Relaxed surfaces of TmNi3As2 (Pmmn)

Miller indices refer to the conventional cell with roughly a = 10.9 Å, b = 3.8 Å, c = 12.6 Å. A slab's termination, or an adsorbate's site, needn't be the most stable one. Unless it was free, the lattice is the bulk crystal's, which may come from another functional.

A (311) slab (48 As, 72 Ni and 24 Tm atoms), relaxed in r2SCAN+rVV10 with the first 55 atoms held:
144
Lattice="13.1365 0 0 -3.3258 15.3169 0 0 0 25.7489" pbc="T T F"
As 7.783 6.588 10.945
As 8.729 1.353 11.006
Ni 1.162 3.687 11.038
Tm 8.239 9.472 11.045
Ni 8.692 12.47 11.027
Ni 6.496 14.328 11.025
As -0.028 11.53 11.055
Tm 9.348 4.143 11.274
Ni 9.911 7.05 11.396
As 8.775 14.823 11.508
Ni 10.91 1.583 11.719
Ni 6.82 2.464 11.894
Ni 6.317 5.018 11.916
Ni 5.934 7.613 11.946
Ni 5.208 10.134 11.905
Ni 4.602 12.665 11.905
Ni 3.877 15.186 11.863
Ni 2.227 5.899 12.09
As 1.036 7.976 12.301
Ni 3.226 0.432 12.413
Tm 3.789 3.339 12.535
Ni 11.975 3.795 12.771
As 4.408 6.128 12.803
Ni 3.315 8.47 12.784
Ni 1.118 10.329 12.782
As 9.839 11.269 12.754
Tm 1.571 13.326 12.764
As 5.353 0.894 12.864
As 10.947 5.893 13.031
As 3.299 11.046 12.995
Tm -1.651 8.818 13.124
Ni -1.056 11.838 13.146
Tm 0.542 1.275 13.237
Ni 9.758 13.573 13.215
As 1.081 4.2 13.331
As 5.403 14.364 13.367
As 6.674 9.2 13.497
Ni 8.713 1.623 13.577
As 7.62 3.965 13.559
Ni 0.053 6.298 13.59
Tm 7.131 12.084 13.597
As -1.136 14.141 13.607
Ni 7.584 15.082 13.579
Tm 8.239 6.755 13.826
Ni 8.802 9.662 13.949
As 10.992 2.118 14.06
Ni 9.801 4.194 14.271
Ni 6.094 2.481 14.415
Ni 5.711 5.076 14.446
Ni 5.208 7.629 14.468
Ni 4.825 10.225 14.499
Ni 4.1 12.746 14.457
Ni 3.494 15.276 14.457
Ni 1.118 8.511 14.642
As -0.073 10.587 14.853
As -1.043 5.929 7.622
As -0.123 0.681 7.877
Ni -2.261 13.999 8.022
As 7.56 9.266 8.11
As -0.001 14.186 8.139
As 8.808 4.009 8.24
Tm 0.621 3.434 8.297
Ni 0.971 6.662 8.371
Ni -0.974 8.169 8.373
Tm -0.649 11.166 8.36
As 6.443 14.081 8.412
Tm 9.407 6.875 8.515
As 1.228 8.978 8.51
Ni 9.721 9.878 8.621
Ni 2.109 0.825 8.653
Tm 10.419 1.542 8.749
Ni 10.986 4.369 8.81
Ni 7.584 11.673 8.789
As 9.85 12.167 8.873
Ni 8.62 14.254 9.119
Ni 5.034 12.591 9.332
Ni 7.53 2.518 9.442
Ni 7.092 5.07 9.392
Ni 6.503 7.643 9.387
Ni 5.77 10.078 9.405
Ni 4.677 15.206 9.416
Ni 3.322 3.289 9.68
As 2.265 5.34 9.689
Ni 1.028 13.079 9.802
Tm 4.915 0.704 9.912
As 5.545 3.557 10.131
Ni -0.044 1.143 10.218
Ni 2.309 7.716 10.23
As 10.934 8.691 10.209
Tm 2.738 10.694 10.223
As 3.164 13.608 10.191
As 4.492 8.398 10.273
Ni 4.431 5.857 10.41
As 12.029 3.242 10.496
Tm -0.507 6.169 10.601
Ni 0.075 9.209 10.595
Ni -2.275 11.001 10.699
Tm -1.69 13.944 10.688
As 2.199 1.598 10.783
As 6.478 11.784 10.845
Tm 2.7 5.945 15.068
Ni 2.013 3.177 15.209
Ni 2.193 11.062 15.177
Tm 3.775 0.621 15.349
Ni 10.889 6.46 15.342
As 3.311 8.723 15.32
Ni -0.046 12.986 15.26
As 4.26 3.487 15.397
As 8.699 13.898 15.365
As 2.207 13.598 15.49
Tm 10.399 11.466 15.598
Ni 12.013 0.865 15.676
Tm -0.653 3.904 15.71
Ni -2.245 14.507 15.678
As 9.776 8.575 15.788
Ni 9.744 2.373 15.984
Ni 7.629 4.216 15.958
As -0.047 6.778 15.959
Ni -1.048 8.876 16.03
As 7.605 1.662 16.109
Tm 5.954 14.685 16.079
As 6.435 6.481 16.239
Ni 7.672 12.087 16.185
Tm 6.958 9.282 16.302
As 5.487 11.748 16.286
As 0.981 1.484 16.439
Ni 8.657 6.61 16.425
As 9.87 4.659 16.64
Ni 5.547 2.36 16.942
Ni 4.414 7.488 16.941
Ni 2.97 15.264 16.929
Ni 4.94 4.95 17.001
Ni 3.921 10.165 16.956
Ni 3.574 12.734 17.047
Ni 1.316 5.34 17.104
Ni 0.026 11.178 17.054
As -1.235 13.128 17.38
Tm 1.625 8.463 17.524
Ni 1.083 13.648 17.538
Ni 2.494 0.077 17.565
Tm 2.913 3.097 17.863
As 2.101 11.242 17.927
As 3.217 5.965 18.226
As 4.571 0.695 18.3

A (201) slab (36 As, 54 Ni and 18 Tm atoms), relaxed in r2SCAN+rVV10 with the first 52 atoms held:
108
Lattice="3.8162 0 0 0 27.3243 0 0 0 30.8908" pbc="T T F"
As 0.954 6.169 11.883
Ni 0.954 22.281 12.253
Ni 2.862 24.149 12.321
Ni 2.862 4.924 12.413
As 0.954 9.986 12.407
As 2.862 13.145 12.581
Ni 0.954 18.207 12.575
Ni 2.862 0.85 12.734
Ni 0.954 26.306 12.667
As 2.862 16.962 13.105
Ni 0.954 2.938 13.259
Tm 2.862 7.902 13.258
Ni 2.862 10.943 13.391
As 0.954 20.321 13.468
As 0.954 24.195 13.693
Ni 2.862 14.916 13.976
Ni 0.954 5.461 14.132
As 0.954 0.747 14.192
Ni 2.862 19.073 14.153
As 2.862 4.103 14.556
Tm 2.862 22.138 14.605
Ni 0.954 9.696 14.785
Tm 0.954 12.869 14.848
Ni 2.862 1.869 15.128
Tm 2.862 26.021 15.065
Tm 0.954 16.752 15.307
As 0.954 7.463 15.356
As 2.862 10.818 15.721
Ni 2.862 6.104 15.78
Ni 0.954 19.816 15.759
Ni 0.954 23.974 15.937
As 2.862 14.694 16.22
As 2.862 18.569 16.445
Ni 0.954 0.622 16.521
Tm 0.954 3.663 16.654
Ni 2.862 8.627 16.654
As 0.954 21.928 16.808
Ni 0.954 10.715 17.178
Ni 2.862 12.584 17.245
Ni 2.862 20.683 17.338
As 0.954 25.745 17.332
As 2.862 1.579 17.506
Ni 0.954 6.641 17.499
Ni 0.954 14.741 17.592
Ni 2.862 16.609 17.659
As 2.862 5.397 18.029
Ni 0.954 18.698 18.183
Tm 2.862 23.661 18.183
Ni 2.862 26.702 18.316
As 0.954 8.755 18.392
As 0.954 12.63 18.618
Ni 2.862 3.351 18.901
Ni 0.954 2.289 7.788
As 2.862 1.094 7.855
As 0.954 4.446 8.55
As 0.954 8.39 8.763
Ni 2.862 3.188 9.127
Ni 0.954 14.469 9.052
Ni 2.862 26.542 9.103
As 0.954 12.213 9.279
As 2.862 15.671 9.373
Ni 0.954 16.91 9.428
Tm 2.862 6.396 9.575
Tm 2.862 10.175 10.048
Tm 0.954 0.999 10.221
Ni 2.862 13.325 10.179
Ni 0.954 21.187 10.214
Tm 0.954 24.473 10.176
As 0.954 18.979 10.318
As 2.862 22.396 10.592
Ni 0.954 4.029 10.844
Ni 2.862 17.626 10.864
Ni 0.954 8.213 11.032
As 2.862 26.287 11.329
As 2.862 2.8 11.491
Ni 0.954 12.181 11.616
Tm 0.954 15.22 11.691
Ni 2.862 20.163 11.736
Ni 0.954 21.239 19.036
As 0.954 16.523 19.094
Ni 2.862 7.512 19.153
As 2.862 19.815 19.428
Tm 0.954 1.255 19.645
Tm 2.862 10.614 19.601
Ni 0.954 25.346 19.715
Tm 2.862 14.484 19.95
Ni 2.862 17.614 20.058
Tm 0.954 5.257 20.241
Ni 2.862 21.719 20.64
As 0.954 22.994 20.632
As 2.862 26.441 20.64
Ni 0.954 8.304 20.709
Ni 0.954 12.444 20.874
Ni 2.862 24.191 20.899
As 2.862 3.138 21.164
As 2.862 7.134 21.5
Ni 0.954 16.606 21.473
Tm 0.954 19.563 21.481
Ni 0.954 27.007 21.807
Ni 2.862 0.998 21.934
Ni 2.862 9.318 21.965
Ni 0.954 2.34 22.134
As 0.954 10.434 22.16
Ni 2.862 5.06 22.255
As 2.862 17.694 22.415
As 0.954 14.254 22.462
Ni 2.862 15.418 22.488
Tm 2.862 12.3 22.872

A (010) slab (36 As, 54 Ni and 18 Tm atoms), relaxed in r2SCAN+rVV10:
108
Lattice="10.7051 0 0 0 12.57 0 0 0 24.8404" pbc="T T F"
As 2.676 7.847 7.447
As 0.511 11.102 7.418
As 4.842 11.102 7.418
As 2.676 2.182 7.454
As 6.318 7.516 7.472
As 9.74 7.516 7.472
Ni 2.676 10.172 7.618
Tm 5.832 3.796 7.73
Tm 10.225 3.796 7.73
Ni 0.737 0.809 7.808
Ni 4.615 0.809 7.808
Ni 8.029 6.093 7.778
Tm 8.029 12.531 7.772
Ni 0.962 6.39 7.881
Ni 4.39 6.39 7.881
Ni 6.709 9.754 7.9
Ni 9.349 9.754 7.9
Ni 2.676 4.409 8.124
Ni 8.029 2.421 9.087
Tm 0.769 8.923 9.432
Tm 4.583 8.923 9.432
As 6.044 1.398 9.495
As 10.013 1.398 9.495
Ni 1.369 2.597 9.52
Ni 3.984 2.597 9.52
As 8.029 4.629 9.505
Ni 6.254 6.201 9.55
Ni 9.804 6.201 9.55
Ni 8.029 8.134 9.463
Ni 5.926 11.646 9.515
Ni 10.132 11.646 9.515
Tm 2.676 12.289 9.471
Ni 2.676 6.605 9.607
As 1.056 4.922 9.721
As 4.297 4.922 9.721
As 8.029 10.525 9.653
Ni 0.56 0.942 11.442
Ni 4.792 0.942 11.442
As 2.676 1.937 11.446
Ni 8.029 6.034 11.419
As 6.381 7.678 11.406
As 9.676 7.678 11.406
Tm 8.029 0.267 11.455
Tm 6.096 3.634 11.477
Tm 9.961 3.634 11.477
Ni 0.894 6.352 11.536
Ni 4.458 6.352 11.536
As 2.676 7.884 11.497
Ni 6.701 9.962 11.516
Ni 9.356 9.962 11.516
Ni 2.676 10.096 11.517
As 0.702 11.165 11.451
As 4.651 11.165 11.451
Ni 2.676 4.336 11.612
Ni 8.029 8.234 13.229
Ni 8.029 2.474 13.323
Ni 1.349 2.608 13.324
Ni 4.004 2.608 13.324
As 8.029 4.686 13.343
Ni 6.247 6.218 13.305
Ni 9.811 6.218 13.305
As 6.054 1.405 13.39
As 10.003 1.405 13.39
As 1.029 4.892 13.435
As 4.324 4.892 13.435
Ni 2.676 6.536 13.422
Tm 0.744 8.936 13.364
Tm 4.609 8.936 13.364
As 8.029 10.633 13.394
Ni 5.913 11.628 13.398
Ni 10.145 11.628 13.398
Tm 2.676 12.303 13.386
As 6.408 7.648 15.119
As 9.649 7.648 15.119
As 2.676 2.045 15.188
Ni 8.029 5.965 15.234
Ni 0.573 0.924 15.325
Ni 4.779 0.924 15.325
Ni 0.901 6.369 15.291
Ni 4.451 6.369 15.291
As 2.676 7.94 15.335
Ni 6.721 9.973 15.321
Ni 9.336 9.973 15.321
As 0.692 11.172 15.346
As 4.661 11.172 15.346
Tm 8.029 0.281 15.369
Tm 6.122 3.647 15.409
Tm 9.936 3.647 15.409
Ni 2.676 4.436 15.377
Ni 2.676 10.149 15.753
Ni 8.029 8.161 16.716
Ni 1.356 2.816 16.94
Ni 3.997 2.816 16.94
Ni 6.315 6.18 16.96
Ni 9.743 6.18 16.96
Ni 6.09 11.761 17.032
Ni 9.968 11.761 17.032
Tm 2.676 0.039 17.069
Ni 2.676 6.477 17.062
Tm 0.48 8.774 17.111
Tm 4.873 8.774 17.111
Ni 8.029 2.398 17.222
As 5.863 1.468 17.422
As 10.195 1.468 17.422
As 8.029 4.723 17.393
As 0.965 5.054 17.369
As 4.387 5.054 17.369
As 8.029 10.387 17.386

A (100) slab (12 As, 18 Ni and 6 Tm atoms), relaxed in r2SCAN+rVV10 with the first 13 atoms held:
36
Lattice="3.8162 0 0 0 12.57 0 0 0 24.7045" pbc="T T F"
Ni 0.954 0.924 10.908
As 0.954 11.151 11.025
Tm 2.862 8.9 11.058
Ni 0.954 6.312 11.211
As 2.862 4.896 11.353
Ni 2.862 2.617 11.702
As 0.954 1.951 13.003
Ni 0.954 4.333 13.003
Ni 2.862 6.491 13.003
As 0.954 7.844 13.003
Ni 0.954 10.068 13.003
Tm 2.862 12.293 13.003
Ni 2.862 2.617 14.303
As 2.862 4.738 7.324
As 2.862 10.663 7.595
Ni 2.862 2.52 7.741
Ni 0.954 5.923 7.724
Tm 0.954 0.217 7.907
Ni 2.862 8.456 8.276
Ni 0.954 9.996 8.893
Ni 2.862 6.125 9.348
As 0.954 7.631 9.253
Tm 0.954 3.727 9.482
As 2.862 1.397 9.682
Ni 2.862 11.573 9.774
As 2.862 4.868 14.601
Ni 0.954 6.308 14.792
As 0.954 11.107 15.041
Tm 2.862 8.756 15.052
Ni 0.954 1.01 15.195
Ni 2.862 12.02 15.834
Tm 0.954 3.804 16.387
Ni 2.862 6.184 16.443
As 2.862 1.681 16.46
Ni 0.954 9.599 16.756
As 0.954 7.324 16.997

A (110) slab (36 As, 54 Ni and 18 Tm atoms), relaxed in r2SCAN+rVV10:
108
Lattice="11.3649 0 0 0 12.57 0 0 0 26.0838" pbc="T T F"
As 10.964 7.333 7.925
Tm 9.331 0.126 7.968
Ni 8.826 6.758 8.074
As 4.842 5.058 8.196
Ni 10.257 9.509 8.374
As 6.743 1.522 8.532
Ni 4.755 2.78 8.532
Tm 11.195 3.754 8.481
Tm 5.571 8.711 8.511
As 0.766 11.023 8.46
Ni 0.767 0.757 8.889
Ni 6.672 6.203 9.049
Ni 1.243 6.279 9.031
Ni 6.598 11.827 8.982
As 8.54 4.774 9.148
Ni 8.715 2.504 9.229
As 2.896 7.869 9.196
As 2.753 1.951 9.275
Ni 2.729 10.127 9.314
As 8.393 10.46 9.326
Ni 2.947 4.311 9.623
Ni 8.322 8.214 9.83
As 4.648 11.122 9.955
Ni 4.898 0.884 10.125
Ni 10.23 6.212 10.071
Ni 4.462 6.388 10.124
Ni 10.452 11.556 10.089
As 10.428 1.395 10.224
Tm 6.137 3.701 10.524
Tm 0.407 8.833 10.462
Ni 1.021 2.592 10.81
As 0.708 4.901 10.778
Ni 6.557 9.939 10.815
As 6.31 7.606 10.893
Tm 2.172 12.27 11.143
Tm 7.878 0.28 11.226
Ni 7.983 5.976 11.214
Ni 2.298 6.556 11.221
Ni 3.476 2.519 11.605
Ni 9.065 9.964 11.646
As 3.779 4.839 11.819
As 9.472 7.672 11.838
Tm 9.698 3.682 11.856
Tm 3.96 8.936 11.858
Ni 5.209 11.655 12.231
As 11.062 11.127 12.339
As 5.389 1.408 12.391
Ni 10.972 0.928 12.458
Ni 5.559 6.198 12.534
Ni 11.266 6.307 12.452
As 1.625 1.907 13.046
Ni 7.26 2.496 13.013
Ni 1.612 4.269 12.99
As 1.536 7.857 13.03
As 7.177 10.662 13.038
As 7.266 4.713 13.054
Ni 7.19 8.301 13.093
Ni 1.543 10.074 13.071
Ni 3.243 6.372 13.55
Ni 8.901 6.263 13.632
Ni 9.195 11.642 13.626
As 9.105 1.443 13.745
As 3.413 11.162 13.693
Ni 3.593 0.915 13.853
Tm 4.842 3.634 14.226
As 10.695 4.898 14.246
Tm 10.469 8.888 14.228
As 5.024 7.731 14.265
Ni 11.102 2.606 14.438
Ni 5.326 10.051 14.479
Tm 6.63 0.3 14.941
Ni 6.504 6.014 14.863
Ni 0.82 6.594 14.869
Tm 0.924 12.29 14.857
As 2.492 4.964 15.191
Ni 2.245 2.631 15.269
As 8.094 7.669 15.305
Ni 7.781 9.978 15.273
Tm 8.395 3.737 15.622
Tm 2.665 8.869 15.56
As 9.739 11.175 15.86
Ni 9.715 1.013 15.995
Ni 4.34 6.182 15.959
Ni 9.937 6.358 16.013
Ni 3.905 11.686 15.958
As 4.154 1.448 16.129
Ni 0.48 4.356 16.253
Ni 5.855 8.259 16.46
As 0.409 2.11 16.758
Ni 6.073 2.443 16.77
As 6.049 10.619 16.808
As 5.906 4.701 16.888
As 0.263 7.796 16.936
Ni 0.087 10.066 16.855
Ni 2.13 6.367 17.035
Ni 2.204 0.743 17.102
Ni 7.559 6.291 17.052
Ni 8.035 11.813 17.195
As 8.036 1.547 17.624
Tm 3.231 3.859 17.573
Tm 8.972 8.816 17.602
Ni 4.047 9.79 17.552
As 2.059 11.048 17.552
Ni 9.91 3.061 17.71
As 3.96 7.512 17.888
Ni 11.341 5.812 18.01
Tm 10.836 12.444 18.116
As 9.203 5.237 18.159

A (111) slab (36 As, 54 Ni and 18 Tm atoms), relaxed in r2SCAN+rVV10:
108
Lattice="11.3649 0 0 1.2814 13.0739 0 0 0 25.8206" pbc="T T F"
Tm 4.846 1.422 8.001
As 5.292 9.518 7.999
As 2.971 6.397 8.24
As 3.637 13.048 8.315
Tm 8.458 5.429 8.36
Ni 1.183 7.726 8.521
Ni 3.493 4.229 8.572
Ni 6.845 7.986 8.619
Ni 5.379 11.664 8.674
Ni 7.982 0.279 8.83
As 7.934 2.571 8.829
Ni 10.995 9.744 8.777
As 11.239 12.092 8.814
Ni 6.015 3.837 9.092
As 8.824 8.959 9.06
Ni 2.272 2.069 9.233
Ni 4.464 7.766 9.342
Tm 0.924 4.882 9.432
Ni 10.358 7.325 9.427
Tm 2.879 10.33 9.403
As 7.327 12.397 9.532
As 6.082 6.07 9.61
Ni 1.833 13.007 9.838
Ni 9.758 3.438 9.972
Ni 9.262 11.111 10.001
As 4.221 2.891 10.242
Ni 6.196 1.56 10.387
As 0.273 2.198 10.392
As 12.005 8.716 10.504
Ni 8.073 7.127 10.591
Ni 2.43 7.157 10.605
Tm 6.551 9.841 10.685
Ni 4.144 5.197 10.849
As 9.802 5.539 10.76
Ni 11.738 11.036 10.913
Tm 3.522 0.207 11.115
Tm 9.2 0.777 11.154
As 4.082 8.557 11.543
Ni 2.231 3.121 11.557
Tm 7.312 4.171 11.553
Ni 9.744 8.932 11.615
Ni 11.493 6.828 11.77
Ni 5.782 6.956 11.787
Ni 7.823 12.405 11.844
As 2.281 11.92 11.885
As 1.945 5.342 12.052
Ni 4.108 10.67 12.219
As 9.828 11.227 12.31
Ni 0.851 1.097 12.464
Ni 4.706 2.836 12.524
As 6.668 1.537 12.7
As 7.61 8.027 12.714
Tm 10.964 3.813 12.776
Ni 9.146 6.282 12.856
Ni 3.5 6.792 12.965
Tm 1.683 9.26 13.045
As 5.036 5.047 13.107
As 5.979 11.537 13.121
Ni 7.94 10.238 13.296
Ni 11.796 11.976 13.356
As 2.819 1.847 13.511
Ni 8.539 2.403 13.601
As 10.701 7.732 13.768
As 10.365 1.154 13.935
Ni 4.823 0.669 13.977
Ni 6.864 6.118 14.033
Ni 1.153 6.245 14.051
Ni 2.903 4.142 14.206
As 8.564 4.517 14.277
Tm 5.335 8.903 14.267
Ni 10.416 9.953 14.263
Tm 3.447 12.297 14.666
Tm 9.125 12.867 14.706
Ni 0.908 2.038 14.908
Ni 8.502 7.877 14.972
Tm 6.095 3.233 15.136
As 2.845 7.535 15.06
Ni 4.573 5.947 15.23
Ni 10.217 5.917 15.216
As 0.641 4.358 15.317
As 12.374 10.876 15.428
Ni 6.45 11.514 15.434
As 8.426 10.183 15.578
Ni 3.384 1.963 15.82
Ni 2.888 9.636 15.848
Ni 10.813 0.067 15.983
As 6.565 7.003 16.211
As 5.319 0.677 16.289
Tm 9.768 2.744 16.417
Ni 2.289 5.749 16.394
Tm 11.722 8.192 16.389
Ni 8.183 5.307 16.478
Ni 10.374 11.005 16.587
Ni 6.631 9.237 16.729
As 3.823 4.115 16.76
As 1.407 0.982 17.007
Ni 1.651 3.33 17.043
As 4.713 10.503 16.991
Ni 4.665 12.795 16.99
Ni 7.268 1.41 17.147
Ni 5.801 5.088 17.201
Ni 9.154 8.844 17.248
Ni 11.463 5.348 17.299
As 9.009 0.026 17.506
Tm 4.188 7.645 17.461
As 9.675 6.677 17.581
As 7.354 3.556 17.822
Tm 7.801 11.652 17.819

A (011) slab (36 As, 54 Ni and 18 Tm atoms), relaxed in r2SCAN+rVV10:
108
Lattice="10.7051 0 0 0 13.1365 0 0 0 26.9467" pbc="T T F"
Ni 8.029 9.749 8.277
As 8.029 12.09 8.274
Tm 6.126 5.113 8.409
Tm 9.931 5.113 8.409
Ni 6.097 0.017 8.952
Ni 9.961 0.017 8.952
As 5.94 2.288 9.002
As 10.117 2.288 9.002
Ni 8.029 7.244 9.047
Tm 2.676 0.725 9.094
As 6.247 8.676 9.09
As 9.81 8.676 9.09
As 2.676 8.914 9.12
Ni 0.959 7.463 9.223
Ni 4.394 7.463 9.223
Ni 8.029 3.319 9.434
Ni 1.343 3.275 9.875
Ni 4.01 3.275 9.875
Ni 2.676 11.013 9.884
Ni 6.698 10.891 9.975
Ni 9.359 10.891 9.975
As 0.719 11.989 10.216
As 4.633 11.989 10.216
As 8.029 5.373 10.387
As 1.077 5.495 10.376
As 4.275 5.495 10.376
Tm 8.029 0.639 10.724
Ni 6.236 6.837 10.782
Ni 9.822 6.837 10.782
Ni 2.676 7.069 10.914
Ni 0.56 1.092 10.976
Ni 4.792 1.092 10.976
Ni 8.029 8.79 11.193
As 2.676 2.157 11.43
Tm 0.754 9.337 11.415
Tm 4.599 9.337 11.415
Tm 6.072 3.731 11.775
Tm 9.986 3.731 11.775
Ni 2.676 4.483 11.988
As 8.029 11.044 11.952
Ni 5.886 12.006 12.213
Ni 10.172 12.006 12.213
Tm 2.676 12.576 12.474
Ni 8.029 6.098 12.577
Ni 0.872 6.343 12.607
Ni 4.481 6.343 12.607
As 6.047 1.067 12.991
As 10.011 1.067 12.991
As 6.394 7.669 12.965
As 9.663 7.669 12.965
As 2.676 7.832 13.059
Ni 8.029 2.088 13.244
Ni 1.358 2.152 13.387
Ni 3.995 2.152 13.387
Ni 6.71 9.876 13.56
Ni 9.347 9.876 13.56
Ni 2.676 9.94 13.703
As 8.029 4.196 13.887
As 1.042 4.359 13.982
As 4.311 4.359 13.982
As 0.694 10.961 13.956
As 4.658 10.961 13.956
Ni 6.224 5.685 14.339
Ni 9.833 5.685 14.339
Ni 2.676 5.93 14.37
Tm 8.029 12.588 14.473
Ni 0.533 0.022 14.734
Ni 4.819 0.022 14.734
As 2.676 0.984 14.995
Ni 8.029 7.545 14.959
Tm 0.719 8.297 15.172
Tm 4.633 8.297 15.172
Tm 6.106 2.691 15.532
Tm 9.951 2.691 15.532
As 8.029 9.871 15.517
Ni 2.676 3.238 15.754
Ni 8.029 4.959 16.033
Ni 5.913 10.936 15.971
Ni 10.145 10.936 15.971
Ni 0.883 5.191 16.165
Ni 4.469 5.191 16.165
Tm 2.676 11.389 16.223
As 6.43 6.533 16.571
As 9.628 6.533 16.571
As 2.676 6.655 16.559
As 6.072 0.039 16.731
As 9.986 0.039 16.731
Ni 1.346 1.137 16.971
Ni 4.007 1.137 16.971
Ni 8.029 1.014 17.063
Ni 6.695 8.752 17.072
Ni 9.362 8.752 17.072
Ni 2.676 8.709 17.512
Ni 6.312 4.565 17.723
Ni 9.746 4.565 17.723
As 8.029 3.114 17.826
As 0.895 3.352 17.857
As 4.458 3.352 17.857
Ni 2.676 4.784 17.9
As 0.588 9.74 17.945
As 4.765 9.74 17.945
Tm 8.029 11.303 17.853
Ni 0.745 12.011 17.994
Ni 4.608 12.011 17.994
Tm 0.774 6.915 18.538
Tm 4.579 6.915 18.538
Ni 2.676 2.279 18.67
As 2.676 13.075 18.673

A (211) slab (48 As, 72 Ni and 24 Tm atoms), relaxed in r2SCAN+rVV10 with the first 55 atoms held:
144
Lattice="13.1473 0 0 2.2154 12.9483 0 0 0 27.6605" pbc="T T F"
As 6.589 1.094 11.646
As 6.558 11.109 11.685
As 7.963 7.493 11.823
Ni 11.873 6.012 11.915
Ni 2.733 4.02 11.951
As 10.414 10.495 11.952
Ni 4.438 0.419 12.314
Ni 0.566 2.162 12.315
Ni 9.307 5.715 12.37
Tm 3.841 12.12 12.353
As 14.27 10.914 12.473
Tm 5.424 8.556 12.635
Ni 8.248 9.657 12.567
As 13.429 4.424 12.665
As 2.733 7.429 12.794
Tm 10.89 3.105 12.888
Ni 6.74 5.766 12.912
Ni 11.96 0.257 12.97
Ni 8.199 1.87 13.02
Ni 2.733 9.587 13.328
Ni 4.192 5.691 13.436
Ni 12.12 11.2 13.378
Tm 13.19 8.352 13.46
As 8.199 4.028 13.554
Tm 5.508 2.901 13.713
As 10.65 7.033 13.683
Ni 2.684 1.8 13.781
As 9.809 0.543 13.875
Ni 1.625 5.742 13.978
Ni 10.366 9.295 14.033
Ni 6.494 11.038 14.034
Tm 9.307 12.285 13.995
As 0.518 0.962 14.396
Ni 12.206 5.445 14.433
Ni 8.199 7.437 14.396
As 2.969 3.964 14.525
As 4.373 0.348 14.662
As 4.343 10.363 14.702
As 5.748 6.748 14.84
Ni 9.658 5.266 14.931
Ni 13.665 3.275 14.968
As 8.199 9.749 14.968
Ni 11.498 1.417 15.331
Ni 4.438 12.622 15.33
Ni 7.091 4.969 15.387
Tm 14.773 11.374 15.37
As 12.055 10.168 15.49
Ni 6.032 8.911 15.584
As 11.214 3.678 15.681
Tm 3.208 7.81 15.651
As 13.665 6.683 15.81
Tm 8.674 2.36 15.904
Ni 4.525 5.02 15.928
Ni 5.984 1.124 16.037
Ni 11.96 12.46 15.986
As 1.553 8.438 7.597
Ni 6.989 3.316 8.179
Tm 11.636 0.644 8.262
Ni 14.588 10.601 8.308
As 8.898 1.983 8.445
As 4.874 2.457 8.387
As 7.156 5.574 8.449
Ni 10.795 12.661 8.424
Ni 3.179 7.181 8.625
As 8.669 11.747 8.604
Ni 12.599 8.88 8.711
As 10.161 8.24 8.761
As 12.523 11.24 8.9
Ni 13.934 6.739 8.999
Ni 5.01 4.668 9.203
As 3.339 11.714 9.187
Ni 6.64 1.073 9.268
Ni 2.838 2.937 9.444
As 2.458 5.175 9.449
Ni 11.461 6.541 9.435
Tm 6.113 12.917 9.445
Ni 10.408 10.396 9.536
As 4.943 8.257 9.591
Tm 7.644 9.301 9.652
Ni 8.856 6.532 9.798
Ni 1.012 1.015 9.912
Ni 10.491 2.61 9.933
Tm 13.135 3.889 9.923
Ni 4.928 10.42 10.264
As 10.38 4.809 10.415
Ni 6.35 6.558 10.418
Tm 2.303 9.133 10.407
Ni 14.367 12.009 10.399
Tm 7.743 3.691 10.653
Ni 4.969 2.499 10.798
As 12.831 7.771 10.751
As 12.075 1.333 10.901
Ni 3.829 6.469 10.904
Tm 9.312 0.128 10.984
Ni 8.728 11.806 10.982
Ni 12.566 10.096 11.051
As 2.724 1.717 11.391
Ni 1.312 6.154 11.408
Ni 10.357 8.204 11.371
As 5.172 4.717 11.541
Ni 2.029 5.01 16.427
Ni 9.892 10.453 16.43
Tm 10.956 7.564 16.456
As 6.015 3.292 16.575
As 8.429 6.261 16.658
Ni 13.496 8.786 16.668
Ni 0.484 1.049 16.813
Tm 3.371 2.141 16.783
As 9.844 12.78 16.906
Ni 12.471 5.074 17.019
Ni 4.187 10.321 17.047
Tm 7.024 11.525 17.002
Ni 8.129 8.501 17.082
Ni 5.978 6.72 17.303
As 0.801 3.269 17.361
As 11.433 0.268 17.543
Ni 10.022 4.73 17.48
Ni 11.626 2.558 17.723
As 4.356 12.554 17.763
Ni 7.476 4.55 17.933
As 3.697 5.929 17.96
Ni 2.217 11.812 18.038
As 5.95 8.977 18.056
As 2.038 9.554 18.057
Ni 9.293 0.882 18.201
Ni 3.856 8.137 18.241
Tm 12.373 10.764 18.247
Ni 4.995 4.129 18.446
Tm 14.223 6.838 18.61
As 9.863 9.333 18.576
Ni 2.464 4.119 18.767
Ni 9.458 11.596 18.785
Tm 6.385 1.542 18.924
Ni 11.744 8.106 18.861
As 8.831 3.037 18.985
Ni 3.724 0.48 19.125
Ni 13.173 4.163 19.247
As 11.579 5.873 19.225
Ni 7.724 9.854 19.153
Tm 8.825 6.683 19.278
Tm 1.099 1.648 19.543
Ni 10.841 3.787 19.594
As 3.836 2.652 19.842
As 7.489 11.993 19.91
